Relaxed crystal structures

Ru2NbIn (Fm-3m), relaxed in r2SCAN+rVV10:
{"group": "Fm-3m", "cell": {"a": 6.322}, "sites": [["Nb", "4a", 0, 0, 0], ["In", "4b", 0.5, 0.5, 0.5], ["Ru", "8c", 0.25, 0.25, 0.25]]}

LiMoRuIn (F-43m), relaxed in r2SCAN+rVV10:
{"group": "F-43m", "cell": {"a": 6.203}, "sites": [["Mo", "4a", 0, 0, 0], ["In", "4b", 0.5, 0.5, 0.5], ["Ru", "4c", 0.25, 0.25, 0.25], ["Li", "4d", 0.75, 0.75, 0.75]]}

ZrCoRuIn (F-43m), relaxed in r2SCAN+rVV10:
{"group": "F-43m", "cell": {"a": 6.351}, "sites": [["Zr", "4a", 0, 0, 0], ["In", "4b", 0.5, 0.5, 0.5], ["Ru", "4c", 0.25, 0.25, 0.25], ["Co", "4d", 0.75, 0.75, 0.75]]}

ZrRuIrIn (F-43m), relaxed in r2SCAN+rVV10:
{"group": "F-43m", "cell": {"a": 6.444}, "sites": [["Zr", "4a", 0, 0, 0], ["In", "4b", 0.5, 0.5, 0.5], ["Ru", "4c", 0.25, 0.25, 0.25], ["Ir", "4d", 0.75, 0.75, 0.75]]}

TaRuOsIn (F-43m), relaxed in r2SCAN+rVV10:
{"group": "F-43m", "cell": {"a": 6.333}, "sites": [["Ta", "4a", 0, 0, 0], ["In", "4b", 0.5, 0.5, 0.5], ["Ru", "4c", 0.25, 0.25, 0.25], ["Os", "4d", 0.75, 0.75, 0.75]]}

TaFeRuIn (F-43m), relaxed in r2SCAN:
{"group": "F-43m", "cell": {"a": 6.286}, "sites": [["Ta", "4a", 0, 0, 0], ["In", "4b", 0.5, 0.5, 0.5], ["Ru", "4c", 0.25, 0.25, 0.25], ["Fe", "4d", 0.75, 0.75, 0.75]]}

RuIn2 (Fddd), relaxed in r2SCAN+rVV10:
{"group": "Fddd", "origin": 1, "cell": {"a": 8.807, "b": 5.189, "c": 9.482}, "sites": [["Ru", "8a", 0, 0, 0], ["In", "16e", 0.3247, 0, 0]]}

MgNbRuIn (F-43m), relaxed in r2SCAN+rVV10:
{"group": "F-43m", "cell": {"a": 6.441}, "sites": [["Nb", "4a", 0, 0, 0], ["In", "4b", 0.5, 0.5, 0.5], ["Ru", "4c", 0.25, 0.25, 0.25], ["Mg", "4d", 0.75, 0.75, 0.75]]}

Ru2NbIn (P4/mmm), relaxed in r2SCAN+rVV10:
{"group": "P4/mmm", "cell": {"a": 3.184, "c": 6.311}, "sites": [["Ru", "2g", 0, 0, 0.2342], ["Nb", "1c", 0.5, 0.5, 0], ["In", "1d", 0.5, 0.5, 0.5]]}
